Relaxed point defects in LiInMg6S8 (Fm-3m)

Each is one defect in a periodic cell, named by the atoms that it adds and removes. Nearby atoms may have rearranged, and its site needn't be the most stable one. Unless it was free, the lattice is the bulk crystal's, which may come from another functional.

S in place of one Mg atom (In4Li4Mg23S33, charge +2), relaxed in r2SCAN:
64
Lattice="0 10.4564 0 -10.4564 0 0 0 0 10.4564" pbc="T T T"
S -7.836 0.009 0.018
S -2.634 0.014 0.008
Mg -7.767 2.617 0.018
S -5.215 2.615 0.026
S -7.88 5.212 0.011
S -2.583 5.198 0.019
In -0.001 5.33 0.038
S -5.24 7.838 0.011
S -0.009 7.898 0.029
S -0.073 2.508 0.227
S -0.247 2.328 2.32
S -0.055 0.229 2.513
Mg -7.77 0.017 2.617
S -5.218 0.021 2.614
S -7.887 2.596 2.596
Mg -5.451 2.608 2.612
S -2.384 2.555 2.554
Mg -7.872 5.202 2.624
S -5.193 5.182 2.615
S -0.026 5.189 2.603
Mg -2.599 5.301 2.624
Mg 0.001 7.62 2.627
Mg -5.244 7.823 2.613
S -7.883 7.877 2.61
S -2.586 7.857 2.608
Mg -2.721 10.351 2.614
S -7.88 0.015 5.207
S -2.585 0.01 5.207
Mg -7.869 2.621 5.202
S -5.193 2.617 5.187
S -0.01 2.606 5.191
Li -10.452 5.202 5.202
S -7.837 5.218 5.227
In -5.224 5.235 5.232
S -2.608 5.219 5.215
Mg -7.841 7.843 5.229
S -5.231 7.84 5.207
Mg -2.631 7.84 5.24
S -0.017 7.91 5.185
Li -5.232 10.451 5.24
In -0.003 0.041 5.328
Mg -2.591 2.621 5.302
Mg -10.452 2.625 7.62
S -5.235 0.007 7.838
Mg -5.24 2.608 7.828
Mg -7.84 5.233 7.845
S -5.236 5.203 7.84
Mg -2.628 5.239 7.841
S -7.861 7.845 7.841
Mg -5.237 7.831 7.833
S -2.604 7.841 7.844
Mg 0 7.846 7.847
Mg -2.636 10.441 7.848
S -0.02 0.026 7.898
S -7.879 2.61 7.883
S -2.585 2.611 7.857
S -0.007 5.184 7.908
Mg -7.842 10.452 7.85
Mg -2.725 2.611 10.351
Mg -2.634 7.847 10.442
In -5.236 10.439 10.438
Li -0.004 10.363 10.366
Li -5.232 5.239 10.452
Mg -7.841 7.85 10.451

S in place of one Mg atom (In4Li4Mg23S33, charge -2), loosely relaxed in r2SCAN:
64
Lattice="0 10.4564 0 -10.4564 0 0 0 0 10.4564" pbc="T T T"
Mg -7.849 2.594 0.017
S -5.138 2.58 0.017
In -10.412 5.119 0.029
Li -5.192 5.194 0.049
S -2.587 5.185 0.032
Mg -7.822 7.817 0.002
S -1.64 2.064 2.224
Mg -7.835 0.015 2.596
S -5.154 0.007 2.588
S -7.823 2.599 2.593
Mg -5.429 2.599 2.604
Mg -7.889 5.187 2.631
S -10.451 5.315 2.594
Mg -2.53 5.413 2.638
Mg -10.367 7.766 2.604
S -7.773 7.829 2.613
S -2.641 7.849 2.614
Mg -5.245 7.851 2.626
S -10.308 10.179 2.562
Mg -2.522 10.318 2.562
S -5.32 5.319 2.653
S -3.127 3.14 3.062
In -10.428 0.052 5.094
Li -5.212 0.048 5.211
S -2.603 0.027 5.199
Mg -7.894 2.628 5.191
In -5.222 5.235 5.24
Li -0.007 5.176 5.17
Mg -7.839 7.85 5.221
S -10.441 7.856 5.245
S -5.218 7.864 5.247
S -7.809 10.453 5.218
S -5.327 2.647 5.324
S -0.001 2.607 5.318
S -7.847 5.249 5.259
Mg -2.595 7.88 5.273
Mg -2.571 2.659 5.373
S -2.619 5.354 5.351
Mg -7.825 0.011 7.816
Mg -10.379 2.615 7.76
S -7.765 2.612 7.845
S -2.64 2.616 7.845
S -10.438 5.262 7.836
Mg -10.428 7.836 7.823
S -7.808 7.85 7.838
Mg -5.219 7.839 7.842
S -10.422 10.413 7.772
S -5.201 10.442 7.826
Mg -2.567 10.434 7.801
Mg -5.231 2.62 7.866
Mg -7.837 5.222 7.855
S -5.22 5.245 7.867
Mg -2.59 5.253 7.884
S -2.614 7.844 7.853
S -10.334 2.596 10.168
S -2.586 10.339 10.339
Mg -2.445 2.517 10.389
S -10.422 7.774 10.408
S -5.2 7.832 10.449
Mg -2.566 7.798 10.424
S -7.772 10.425 10.428
In -5.173 10.44 10.429
Li -10.405 0.022 10.451
S -7.794 5.22 10.451

S in place of one Mg atom (In4Li4Mg23S33, charge -4), loosely relaxed in r2SCAN:
64
Lattice="0 10.4564 0 -10.4564 0 0 0 0 10.4564" pbc="T T T"
Li -10.433 0.086 0.03
Mg -7.888 2.63 0.023
In -10.45 5.196 0.015
Mg -7.855 7.881 0.009
Mg -2.54 2.634 0.077
S -9.876 9.939 2.365
S -0.704 1.083 2.58
S -7.745 2.63 2.616
Mg -5.293 2.714 2.604
S -2.878 2.795 2.618
Mg -7.884 5.193 2.611
Mg -2.595 5.247 2.612
S -5.247 5.308 2.58
S -0.007 5.254 2.601
S -7.763 7.773 2.597
Mg -5.232 7.835 2.601
S -2.61 7.897 2.618
S -5.215 10.442 2.603
Mg -2.791 0.032 2.679
Mg -7.633 0.113 2.702
Mg -0.024 7.647 2.696
In -0.021 0.142 5.149
Mg -7.934 2.647 5.201
Mg -2.542 2.649 5.168
S -5.234 2.66 5.249
Li -0.003 5.222 5.203
S -7.843 5.284 5.231
In -5.233 5.252 5.217
S -2.624 5.29 5.246
S -10.452 7.734 5.245
Mg -7.874 7.9 5.209
S -5.232 7.874 5.229
Mg -2.587 7.906 5.248
S -7.689 0.019 5.272
S -2.779 0.032 5.27
Li -5.233 0.058 5.254
S -0.015 2.807 5.437
Mg -7.851 0.046 7.81
S -5.226 0.017 7.808
Mg -2.584 0.052 7.826
Mg -10.45 2.65 7.83
S -7.781 2.665 7.829
Mg -5.223 2.656 7.832
Mg -7.859 5.248 7.841
Mg -2.6 5.248 7.843
Mg -10.447 7.882 7.817
S -7.82 7.852 7.843
Mg -5.229 7.88 7.83
S -2.626 7.876 7.839
S -10.44 0.001 7.93
S -2.663 2.654 7.86
S -5.224 5.292 7.86
S -0.008 5.302 7.852
S -10.432 2.66 10.249
S -7.767 0.033 10.354
In -5.208 0.044 10.388
S -2.62 0.013 10.434
S -5.238 2.667 10.426
Li -5.219 5.247 10.449
S -7.802 5.252 10.446
S -2.65 5.282 10.438
S -5.202 7.848 10.436
S 0 7.799 10.393
Mg -2.581 7.874 10.442

S in place of one Mg atom (In4Li4Mg23S33, charge +1, atomic moments summing to 0.7 μB), loosely relaxed in r2SCAN:
64
Lattice="0 10.4564 0 -10.4564 0 0 0 0 10.4564" pbc="T T T"
S -7.841 0.005 0.007
S -2.638 0.007 0.006
Mg -7.759 2.614 0.007
Mg -2.717 2.616 0.008
S -7.892 5.21 0.01
Li -5.244 5.233 0.007
S -2.597 5.216 0.008
In -0.016 5.297 0.036
Mg -7.845 7.845 0.002
S -5.241 7.84 0.003
Mg -2.634 7.848 0.001
S -0.008 7.87 0.026
S -0.03 2.495 0.203
S -0.011 2.288 2.287
S -10.451 0.203 2.496
Mg -7.762 0.008 2.617
Mg -2.718 0.006 2.615
S -7.696 2.61 2.607
Mg -5.239 2.619 2.621
S -2.781 2.606 2.611
Mg -7.856 5.201 2.631
Mg -2.625 5.201 2.627
S -0.018 5.173 2.598
S -5.238 5.263 2.626
Mg -0.015 7.611 2.623
Mg -5.241 7.831 2.619
S -7.912 7.864 2.613
S -2.57 7.871 2.609
S -5.242 10.413 2.609
S -7.881 0.007 5.216
Li -5.236 0.006 5.234
S -2.588 0.009 5.213
Mg -7.854 2.625 5.202
Mg -2.62 2.629 5.203
S -0.005 2.598 5.173
S -7.857 5.232 5.239
In -5.24 5.235 5.233
S -2.622 5.237 5.234
Li -0.011 5.185 5.181
Mg -7.842 7.843 5.228
S -5.235 7.843 5.231
Mg -2.632 7.846 5.228
S -0.012 7.905 5.186
In -0.005 0.036 5.297
S -5.24 2.628 5.266
Mg -0.008 2.622 7.612
Mg -7.842 0.002 7.847
S -5.234 0 7.84
Mg -2.631 0.002 7.847
Mg -5.238 2.615 7.834
Mg -7.843 5.23 7.847
S -5.239 5.227 7.842
Mg -2.633 5.229 7.845
S -7.868 7.848 7.843
Mg -5.238 7.839 7.842
S -2.609 7.843 7.846
Mg -0.01 7.844 7.845
S -0.012 0.024 7.872
S -7.909 2.611 7.872
S -2.568 2.614 7.865
S -0.008 5.185 7.906
S -5.235 2.608 10.415
In -5.239 10.445 10.444
Li -0.01 10.353 10.356

S in place of one Mg atom (In4Li4Mg23S33, charge -1, atomic moments summing to 0.7 μB), loosely relaxed in r2SCAN:
64
Lattice="0 10.4564 0 -10.4564 0 0 0 0 10.4564" pbc="T T T"
Mg -7.898 2.597 0.049
In -10.439 5.18 0.043
Li -5.22 5.219 0.011
Mg -7.833 7.824 0.006
Li -10.414 10.434 0.009
S -1.314 1.907 2.478
Mg -7.784 0.015 2.623
S -5.164 0.014 2.59
S -7.815 2.599 2.61
Mg -5.41 2.594 2.605
Mg -7.87 5.174 2.621
S -10.443 5.315 2.603
S -5.237 5.257 2.625
Mg -2.503 5.452 2.639
Mg -10.357 7.763 2.618
S -7.752 7.803 2.62
Mg -5.226 7.829 2.612
S -2.619 7.867 2.605
S -10.236 10.194 2.615
Mg -2.59 10.299 2.566
S -2.97 3.103 2.671
In -10.403 0.026 5.172
Li -5.202 0.009 5.222
S -2.585 0.036 5.183
Mg -7.906 2.619 5.187
Li -10.438 5.162 5.177
S -7.826 5.23 5.246
In -5.216 5.226 5.22
Mg -7.832 7.844 5.227
S -5.202 7.844 5.23
S -7.788 10.455 5.247
S -5.233 2.63 5.253
Mg -2.585 2.668 5.3
S -2.603 5.292 5.279
S -10.442 7.843 5.26
Mg -2.587 7.876 5.261
S -0.015 2.593 5.351
Mg -7.834 0.002 7.833
Mg -2.587 0.005 7.809
Mg -10.452 2.6 7.814
Mg -5.253 2.618 7.838
S -2.655 2.623 7.829
Mg -7.844 5.216 7.849
S -5.224 5.24 7.836
Mg -10.431 7.833 7.838
S -7.812 7.839 7.842
Mg -5.222 7.842 7.837
S -2.615 7.864 7.84
S -10.446 10.422 7.821
S -5.206 10.45 7.825
S -7.825 2.606 7.856
S -10.449 5.241 7.867
Mg -2.597 5.255 7.851
S -0.028 2.603 10.312
S -2.614 0.001 10.411
S -5.223 2.597 10.432
Mg -2.617 2.63 10.364
S -7.826 5.216 10.449
S -2.607 5.247 10.436
S -10.443 7.821 10.421
S -5.206 7.848 10.449
Mg -2.584 7.846 10.413
S -7.797 10.436 10.44
In -5.213 10.452 10.419

S in place of one In atom (In3Li4Mg24S33, charge +1), relaxed in r2SCAN:
64
Lattice="0 10.4564 0 -10.4564 0 0 0 0 10.4564" pbc="T T T"
Mg -2.612 2.609 -0.001
Li -5.226 5.228 0.004
S -0.002 7.822 0
Mg -7.848 0 2.611
S -5.233 0.001 2.63
S -0.002 0 2.627
Mg -10.454 2.61 2.608
S -7.835 2.618 2.612
Mg -5.225 2.612 2.603
S -2.616 2.614 2.619
S -10.455 5.226 2.627
Mg -7.84 5.229 2.609
Mg -2.608 5.224 2.605
Mg -10.453 7.845 2.613
S -7.839 7.84 2.612
Mg -5.229 7.845 2.609
S -2.614 7.837 2.613
Mg -2.614 10.455 2.608
S -5.225 5.223 2.786
S -7.817 0.003 5.224
S -2.63 0.002 5.227
S -10.454 2.633 5.224
Mg -7.845 2.61 5.223
Mg -2.606 2.611 5.226
S -5.222 2.8 5.22
Li -10.445 5.227 5.222
S -7.668 5.228 5.224
S -5.227 5.216 5.227
S -2.798 5.224 5.226
S -5.227 7.67 5.227
S -10.455 7.82 5.23
Mg -7.839 7.843 5.222
Mg -2.61 7.847 5.227
Li -5.224 10.425 5.224
In -10.451 10.453 5.221
S -5.223 5.228 7.659
Mg -7.844 0 7.84
S -5.228 0.002 7.816
Mg -2.613 -0.001 7.843
S -0.001 0 7.816
Mg -10.453 2.614 7.842
S -7.836 2.616 7.835
Mg -5.224 2.609 7.844
S -2.612 2.619 7.837
S -10.455 5.23 7.814
Mg -7.846 5.229 7.844
Mg -2.608 5.229 7.841
Mg -10.454 7.844 7.844
S -7.834 7.84 7.833
Mg -5.225 7.845 7.838
S -2.616 7.837 7.838
S -5.228 2.634 10.45
In -10.45 5.227 10.448
Li -10.452 0 10.451
S -2.628 0 10.453
Mg -7.846 2.614 10.452
S -0.003 2.634 10.455
S -7.817 5.229 10.453
S -2.629 5.226 10.453
Mg -7.846 7.842 10.451
S -5.233 7.821 10.452
Mg -2.615 7.845 10.452
S -7.815 10.455 10.455
In -5.219 10.455 10.451

Li in place of one S atom (In4Li5Mg24S31, charge +1), loosely relaxed in r2SCAN:
64
Lattice="0 10.4564 0 -10.4564 0 0 0 0 10.4564" pbc="T T T"
S -2.865 0.002 0.005
S -10.391 2.549 0
Mg -2.683 2.574 0.005
In -10.448 5.207 0.009
Li -5.178 5.189 0.005
S -2.542 5.25 0.006
S -5.201 7.802 0.007
S -10.348 7.942 0.012
Mg -2.63 7.906 0.012
Mg -7.649 7.519 0.069
Li -0.628 0.163 0.202
S -10.39 0.002 2.559
S -5.248 -0.001 2.639
Mg -2.683 0.004 2.583
Mg -10.429 2.613 2.615
S -7.813 2.584 2.583
Mg -5.183 2.596 2.593
S -2.573 2.616 2.617
S -10.408 5.233 2.595
Mg -7.802 5.207 2.639
S -5.206 5.233 2.635
Mg -2.587 5.235 2.623
Mg -10.418 7.852 2.614
S -7.8 7.86 2.57
Mg -5.165 7.865 2.615
S -2.56 7.854 2.628
Mg -7.788 0.002 2.69
In -10.447 0.01 5.217
Li -5.174 0.011 5.201
S -2.543 0.003 5.243
S -10.407 2.598 5.233
Mg -7.801 2.642 5.206
S -5.207 2.639 5.229
Mg -2.587 2.624 5.234
Li -10.436 5.234 5.233
S -7.817 5.247 5.243
In -5.176 5.236 5.233
S -2.566 5.236 5.233
Mg -7.793 7.833 5.216
S -5.208 7.838 5.244
Mg -2.581 7.845 5.238
S -10.393 7.875 5.238
S -7.85 10.45 5.155
Mg -7.649 0.079 7.527
S -5.203 0.012 7.802
Mg -10.42 2.616 7.849
Mg -7.795 5.219 7.829
S -5.212 5.246 7.834
Mg -2.584 5.241 7.843
Mg -10.439 7.83 7.831
S -10.348 0.015 7.93
Mg -2.631 0.014 7.908
S -7.801 2.58 7.852
Mg -5.169 2.617 7.862
S -2.563 2.63 7.852
S -10.395 5.239 7.875
Mg -5.161 7.871 7.865
S -2.552 7.855 7.854
S -7.81 7.958 7.957
Li -8.976 9.769 9.774
S -7.854 5.15 10.447
In -5.952 10.435 10.44
S -5.249 2.638 10.453
Mg -7.788 2.68 10.452

Li in place of one S atom (In4Li5Mg24S31, charge +3), loosely relaxed in r2SCAN:
64
Lattice="0 10.4564 0 -10.4564 0 0 0 0 10.4564" pbc="T T T"
In -5.022 0.008 0.013
S -5.299 2.534 0.001
S -10.384 2.578 0.005
Mg -2.6 2.649 0.004
Mg -7.825 2.802 0.012
Li -5.165 5.2 0.012
S -2.585 5.242 0.01
In -0.003 5.216 0.018
Mg -2.578 7.835 0.015
S -10.4 7.882 0.037
S -5.225 7.913 0.013
Mg -7.667 7.505 0.109
Li -0.374 0.245 0.295
S -5.294 0 2.539
S -7.821 7.905 2.548
S -10.384 0.006 2.597
Mg -10.454 2.639 2.638
S -7.831 2.56 2.557
Mg -5.21 2.636 2.635
S -2.606 2.601 2.604
S -10.43 5.24 2.591
S -5.242 5.239 2.624
Mg -2.611 5.234 2.633
Mg -10.454 7.844 2.635
S -2.598 7.869 2.618
Mg -2.607 0.005 2.653
Mg -7.835 5.208 2.657
Mg -5.19 7.835 2.657
Mg -7.824 0.013 2.801
Li -5.162 0.015 5.192
S -2.591 0.006 5.238
In -0.004 0.018 5.228
S -10.427 2.599 5.237
S -5.242 2.627 5.239
Mg -2.608 2.634 5.233
Mg -7.835 2.657 5.206
In -5.202 5.24 5.239
S -2.603 5.24 5.236
Li -0.003 5.226 5.226
Mg -7.825 7.837 5.191
Mg -2.621 7.843 5.226
S -10.413 7.88 5.228
S -7.819 10.452 5.182
S -7.83 5.256 5.26
S -5.254 7.859 5.256
Mg -7.647 0.116 7.496
Mg -0.096 7.739 7.737
Mg -2.576 0.019 7.832
Mg 0 2.63 7.843
Mg -5.192 2.657 7.838
Mg -7.825 5.193 7.838
Mg -2.622 5.23 7.841
Mg -5.188 7.843 7.844
S -10.414 0.033 7.866
S -5.219 0.015 7.916
S -7.825 2.548 7.906
S -2.6 2.629 7.864
S -10.409 5.23 7.886
S -5.257 5.254 7.859
S -2.604 7.853 7.856
S -7.845 8.037 8.028
Li -9.189 9.372 9.353
S -2.586 0.004 10.448
S -7.82 5.185 10.449

Li in place of one S atom (In4Li5Mg24S31, charge +2, atomic moments summing to 0.4 μB), loosely relaxed in r2SCAN:
64
Lattice="0 10.4564 0 -10.4564 0 0 0 0 10.4564" pbc="T T T"
S -2.76 0.004 0.003
S -10.401 2.57 0.002
S -5.264 2.604 -0.001
Mg -2.638 2.622 0.005
Mg -7.812 2.713 -0.001
Li -5.176 5.198 0.009
S -2.572 5.244 0.009
In -0.002 5.215 0.015
S -5.195 7.838 0.015
S -10.388 7.909 0.022
Mg -2.592 7.863 0.017
In -5.38 10.452 -0.001
Mg -7.64 7.51 0.104
Li -0.499 0.204 0.244
S -10.402 0.003 2.583
Mg -2.643 0.007 2.627
Mg -10.449 2.625 2.625
S -7.828 2.57 2.567
Mg -5.203 2.623 2.621
S -2.599 2.613 2.613
S -10.418 5.236 2.598
Mg -7.82 5.203 2.649
S -5.222 5.236 2.63
Mg -2.598 5.236 2.629
Mg -10.441 7.847 2.625
Mg -5.179 7.844 2.648
S -7.813 7.878 2.562
S -2.584 7.861 2.629
S -5.262 10.455 2.606
Mg -7.812 0.004 2.72
In -10.454 0.016 5.227
Li -5.172 0.011 5.203
S -2.571 0.006 5.239
S -10.418 2.601 5.234
S -5.225 2.63 5.234
Mg -2.598 2.631 5.234
Mg -7.822 2.651 5.202
In -5.202 5.238 5.236
S -2.598 5.241 5.236
Li 0 5.23 5.231
Mg -7.811 7.84 5.205
Mg -2.6 7.845 5.236
S -10.401 7.877 5.235
S -7.837 10.453 5.161
S -7.833 5.256 5.254
S -5.231 7.85 5.255
Mg -7.632 0.113 7.509
S -5.196 0.018 7.84
Mg -10.443 2.625 7.846
Mg -5.182 2.648 7.845
Mg -7.812 5.207 7.837
Mg -2.6 5.24 7.844
S -5.233 5.255 7.849
Mg -0.042 7.787 7.788
S -10.395 0.023 7.899
Mg -2.592 0.02 7.864
S -7.815 2.567 7.874
S -2.587 2.636 7.857
S -10.399 5.237 7.879
Mg -5.177 7.856 7.853
S -2.583 7.856 7.855
S -7.833 8.01 8.007
Li -9.05 9.513 9.502
S -7.843 5.159 10.45

Mg in place of one S atom (In4Li4Mg25S31, charge +2), relaxed in r2SCAN:
64
Lattice="0 10.4564 0 -10.4564 0 0 0 0 10.4564" pbc="T T T"
Mg -7.711 2.828 0
S -2.509 5.231 0
Mg -7.711 7.62 0
Li -0.91 10.421 0.163
S -10.306 0.004 2.437
Mg -2.708 0 2.605
Mg -10.401 2.612 2.61
S -7.789 2.584 2.575
Mg -5.171 2.613 2.609
S -2.547 2.591 2.595
S -10.395 5.229 2.558
Mg -7.776 5.229 2.641
S -5.178 5.23 2.621
Mg -2.57 5.229 2.624
Mg -10.399 7.847 2.607
Mg -5.168 7.843 2.611
S -7.792 7.875 2.575
S -2.543 7.866 2.59
S -5.252 10.455 2.638
Mg -7.721 0.004 2.808
In -10.426 -0.001 5.234
S -7.853 0.004 5.206
Li -5.183 0.001 5.226
S -10.394 2.569 5.222
Mg -7.777 2.646 5.224
S -5.181 2.625 5.225
Mg -2.571 2.627 5.229
Li -10.416 5.229 5.225
S -7.806 5.229 5.225
In -5.162 5.227 5.227
S -2.543 5.231 5.223
Mg -7.775 7.814 5.222
S -5.176 7.831 5.223
Mg -2.567 7.832 5.228
S -10.393 7.888 5.225
S -2.513 10.455 5.228
Mg -7.694 0.003 7.594
S -5.237 0 7.812
Mg -10.401 2.611 7.837
Mg -5.168 2.611 7.842
Mg -7.774 5.227 7.806
S -5.182 5.228 7.831
Mg -2.572 5.228 7.827
Mg -10.4 7.848 7.84
Mg -5.165 7.845 7.841
Mg -2.666 -0.001 7.883
S -7.79 2.573 7.877
S -2.545 2.599 7.861
S -10.391 5.231 7.892
S -7.787 7.885 7.875
S -2.543 7.857 7.864
S -10.307 0.004 8.017
S -7.86 5.226 10.447
S -10.297 8.064 10.45
Mg -9.02 10.45 10.371
In -5.82 10.452 10.449
S -3.034 -0.001 10.454
S -10.307 2.406 10.453
S -5.248 2.64 10.454
Mg -2.688 2.579 10.454
In -10.427 5.205 10.455
Li -5.186 5.221 10.453
S -5.246 7.812 10.455
Mg -2.692 7.869 10.453

Mg in place of one S atom (In4Li4Mg25S31, charge +4), loosely relaxed in r2SCAN:
64
Lattice="0 10.4564 0 -10.4564 0 0 0 0 10.4564" pbc="T T T"
Li -1.254 9.126 1.324
S -10.301 0.016 2.454
S -5.265 0.016 2.507
S -7.78 2.564 2.508
S -10.382 5.218 2.538
S -7.757 7.916 2.539
Mg -10.393 2.642 2.599
S -2.555 2.619 2.578
Mg -5.184 2.678 2.61
Mg -7.746 5.215 2.614
Mg -2.567 5.227 2.616
S -5.169 5.253 2.584
Mg -5.178 7.83 2.622
S -2.559 7.878 2.576
Mg -7.765 0.018 2.802
Mg -2.792 0.154 2.791
Mg -10.22 7.673 2.786
In -10.406 0.032 5.178
S -7.795 0.02 5.192
Li -5.185 0.023 5.25
S -2.531 0.015 5.233
S -10.379 2.587 5.184
S -5.175 2.629 5.203
Mg -7.767 2.656 5.201
Mg -2.559 2.671 5.228
Li -10.402 5.225 5.229
S -7.784 5.245 5.206
In -5.158 5.248 5.21
S -2.541 5.254 5.198
Mg -7.745 7.838 5.24
Mg -2.568 7.838 5.227
S -10.38 7.914 5.239
S -5.169 7.871 5.198
Mg -7.738 0.031 7.585
Mg -2.566 0.023 7.785
S -2.534 2.613 7.845
Mg -10.388 2.682 7.774
Mg -5.16 2.655 7.796
S -5.174 5.247 7.827
Mg -2.559 5.227 7.782
Mg -7.766 5.254 7.797
Mg -5.186 7.842 7.773
Mg -10.394 7.855 7.813
S -2.556 7.878 7.834
S -10.324 0.031 7.869
S -5.218 0.02 7.904
S -7.783 2.564 7.891
S -10.379 5.271 7.866
S -7.782 7.948 7.89
Mg -0.011 0.184 10.268
Mg -2.794 7.664 10.296
In -4.992 0.028 10.426
S -2.487 0.013 10.438
S -10.324 2.581 10.426
S -5.219 2.551 10.433
Mg -2.566 2.668 10.434
Mg -7.74 2.869 10.424
Li -5.179 5.205 10.43
S -2.53 5.222 10.439
In -10.403 5.272 10.421
S -7.796 5.261 10.434
Mg -7.762 7.651 10.435
S -5.263 7.949 10.437
S -10.297 7.999 10.436

Mg in place of one S atom (In4Li4Mg25S31, charge +3, atomic moments summing to 0.4 μB), loosely relaxed in r2SCAN:
64
Lattice="0 10.4564 0 -10.4564 0 0 0 0 10.4564" pbc="T T T"
S -2.583 -0.001 0.003
Li -1.28 9.142 1.313
S -10.32 0.015 2.472
S -7.776 2.581 2.525
S -7.748 7.908 2.546
S -5.234 0.019 2.58
Mg -10.383 2.644 2.599
S -2.539 2.635 2.582
Mg -5.174 2.672 2.604
S -10.372 5.221 2.55
Mg -7.739 5.22 2.609
Mg -2.56 5.234 2.611
S -5.162 5.256 2.589
Mg -5.156 7.845 2.609
S -2.539 7.859 2.594
Mg -7.745 0.023 2.738
Mg -2.786 0.174 2.759
Mg -10.219 7.683 2.77
In -10.399 0.028 5.192
S -7.809 0.02 5.194
Li -5.178 0.02 5.237
S -2.512 0.021 5.225
S -10.375 2.596 5.187
S -5.167 2.635 5.208
Mg -7.758 2.653 5.201
Mg -2.555 2.669 5.227
Li -10.395 5.226 5.228
S -7.779 5.25 5.207
In -5.154 5.241 5.204
S -2.534 5.256 5.203
Mg -7.741 7.847 5.233
Mg -2.558 7.846 5.217
S -10.373 7.903 5.233
S -5.162 7.859 5.201
Mg -7.716 0.03 7.652
S -5.179 0.02 7.842
Mg -2.582 0.02 7.823
Mg -5.149 2.645 7.81
S -2.525 2.615 7.836
Mg -10.379 2.676 7.78
Mg -2.55 5.223 7.789
Mg -7.758 5.251 7.803
S -5.165 5.251 7.816
Mg -10.384 7.854 7.809
Mg -5.176 7.856 7.786
S -2.541 7.867 7.815
S -10.331 0.027 7.871
S -7.774 2.585 7.866
S -10.372 5.269 7.856
S -7.777 7.927 7.873
Mg -10.427 0.168 10.284
Mg -2.783 7.697 10.278
In -5.404 0.023 10.428
S -10.328 2.579 10.427
S -5.178 2.609 10.437
Mg -2.58 2.635 10.432
Mg -7.716 2.801 10.422
Li -5.18 5.218 10.431
S -2.516 5.232 10.436
In -10.403 5.259 10.422
S -7.812 5.261 10.435
Mg -7.741 7.717 10.431
S -5.229 7.873 10.436
S -10.318 7.981 10.442

In in place of one S atom (In5Li4Mg24S31, charge +1), loosely relaxed in r2SCAN:
64
Lattice="0 10.4564 0 -10.4564 0 0 0 0 10.4564" pbc="T T T"
S -10.351 2.517 0.004
S -7.855 5.223 -0.001
S -2.565 5.197 0.009
In -0.015 5.208 0.004
Mg -7.764 7.611 0.014
S -10.446 7.817 0.008
Mg -2.695 7.824 0
Li -0.746 10.314 0.16
S -7.799 2.551 2.536
S -5.267 0.009 2.638
Mg -10.421 2.605 2.625
Mg -5.165 2.615 2.586
S -2.56 2.596 2.621
S -10.413 5.211 2.605
Mg -7.815 5.224 2.637
S -5.222 5.238 2.621
Mg -2.597 5.22 2.623
Mg -10.444 7.827 2.628
S -2.587 7.849 2.605
S -7.828 7.88 2.571
Mg -5.195 7.864 2.589
S -10.448 10.448 2.635
Mg -2.697 10.453 2.634
Mg -7.77 10.44 2.843
Li -5.19 0.015 5.163
S -10.389 2.593 5.24
Mg -7.789 2.635 5.222
S -5.204 2.647 5.213
Mg -2.575 2.619 5.232
Li -10.436 5.215 5.24
S -7.819 5.225 5.229
In -5.182 5.242 5.211
S -2.57 5.23 5.224
S -10.412 7.85 5.244
Mg -7.814 7.817 5.228
S -5.221 7.832 5.217
Mg -2.596 7.831 5.234
In -0.014 10.449 5.242
S -7.854 10.455 5.234
S -2.563 10.446 5.259
Mg -7.601 0.02 7.611
S -5.13 0.016 7.666
Mg -10.398 2.617 7.839
Mg -5.13 2.626 7.827
S -2.533 2.616 7.838
Mg -7.789 5.23 7.819
S -5.204 5.242 7.807
Mg -2.574 5.221 7.836
Mg -5.163 7.867 7.84
S -7.77 2.57 7.881
S -10.389 5.216 7.859
Mg -10.421 7.829 7.85
S -2.559 7.831 7.856
S -7.799 7.917 7.903
S -10.349 10.452 7.933
Mg -2.617 10.455 7.865
In -5.609 0.111 10.338
In -8.755 0.022 10.424
Mg -7.608 2.843 10.433
S -5.132 2.785 10.437
Li -5.193 5.287 10.438
S -5.264 7.814 10.445
S -2.923 0.001 10.453
Mg -2.62 2.591 10.455

In in place of one S atom (In5Li4Mg24S31, charge +3), loosely relaxed in r2SCAN:
64
Lattice="0 10.4564 0 -10.4564 0 0 0 0 10.4564" pbc="T T T"
S -10.354 2.451 0.006
S -5.277 2.57 0.001
Mg -7.749 2.858 0.01
Li -5.182 5.218 0
S -2.546 5.231 0.007
Mg -7.741 7.584 0.014
S -5.27 7.874 0.006
S -10.333 8.021 0.003
Li -0.724 10.453 0.201
S -10.37 0.002 2.511
Mg -2.659 0.001 2.636
Mg -10.432 2.618 2.628
S -7.814 2.573 2.555
Mg -5.193 2.631 2.634
S -2.582 2.592 2.593
S -10.416 5.227 2.557
Mg -7.803 5.227 2.649
S -5.211 5.229 2.611
Mg -2.597 5.231 2.634
Mg -10.428 7.837 2.626
Mg -5.189 7.823 2.637
S -7.816 7.882 2.558
S -2.573 7.869 2.589
S -5.285 10.451 2.568
Mg -7.78 0.001 2.797
In -10.443 0.003 5.201
S -7.842 0.002 5.178
Li -5.181 0.001 5.212
S -10.411 2.569 5.235
Mg -7.806 2.642 5.212
S -5.213 2.613 5.233
Mg -2.593 2.629 5.23
Li -10.442 5.231 5.228
S -7.819 5.227 5.24
In -5.181 5.228 5.227
S -2.572 5.229 5.231
Mg -7.801 7.812 5.211
S -5.208 7.843 5.231
Mg -2.59 7.827 5.229
S -10.41 7.893 5.238
S -2.553 10.453 5.244
Mg -7.694 0.005 7.509
Mg -2.631 0.002 7.849
Mg -10.43 2.624 7.833
Mg -5.186 2.631 7.83
Mg -7.802 5.226 7.816
S -5.214 5.227 7.845
Mg -2.592 5.231 7.829
Mg -10.428 7.833 7.837
Mg -5.183 7.825 7.828
S -5.254 0 7.873
S -7.811 2.54 7.895
S -2.573 2.602 7.861
S -10.406 5.232 7.898
S -7.806 7.917 7.895
S -2.572 7.859 7.865
S -10.334 0.001 7.987
In -8.762 10.436 10.251
S -2.817 0 10.446
S -7.847 5.226 10.449
Mg -2.647 2.614 10.454
In -10.44 5.214 10.455
Mg -2.64 7.842 10.454
In -5.28 10.45 10.45
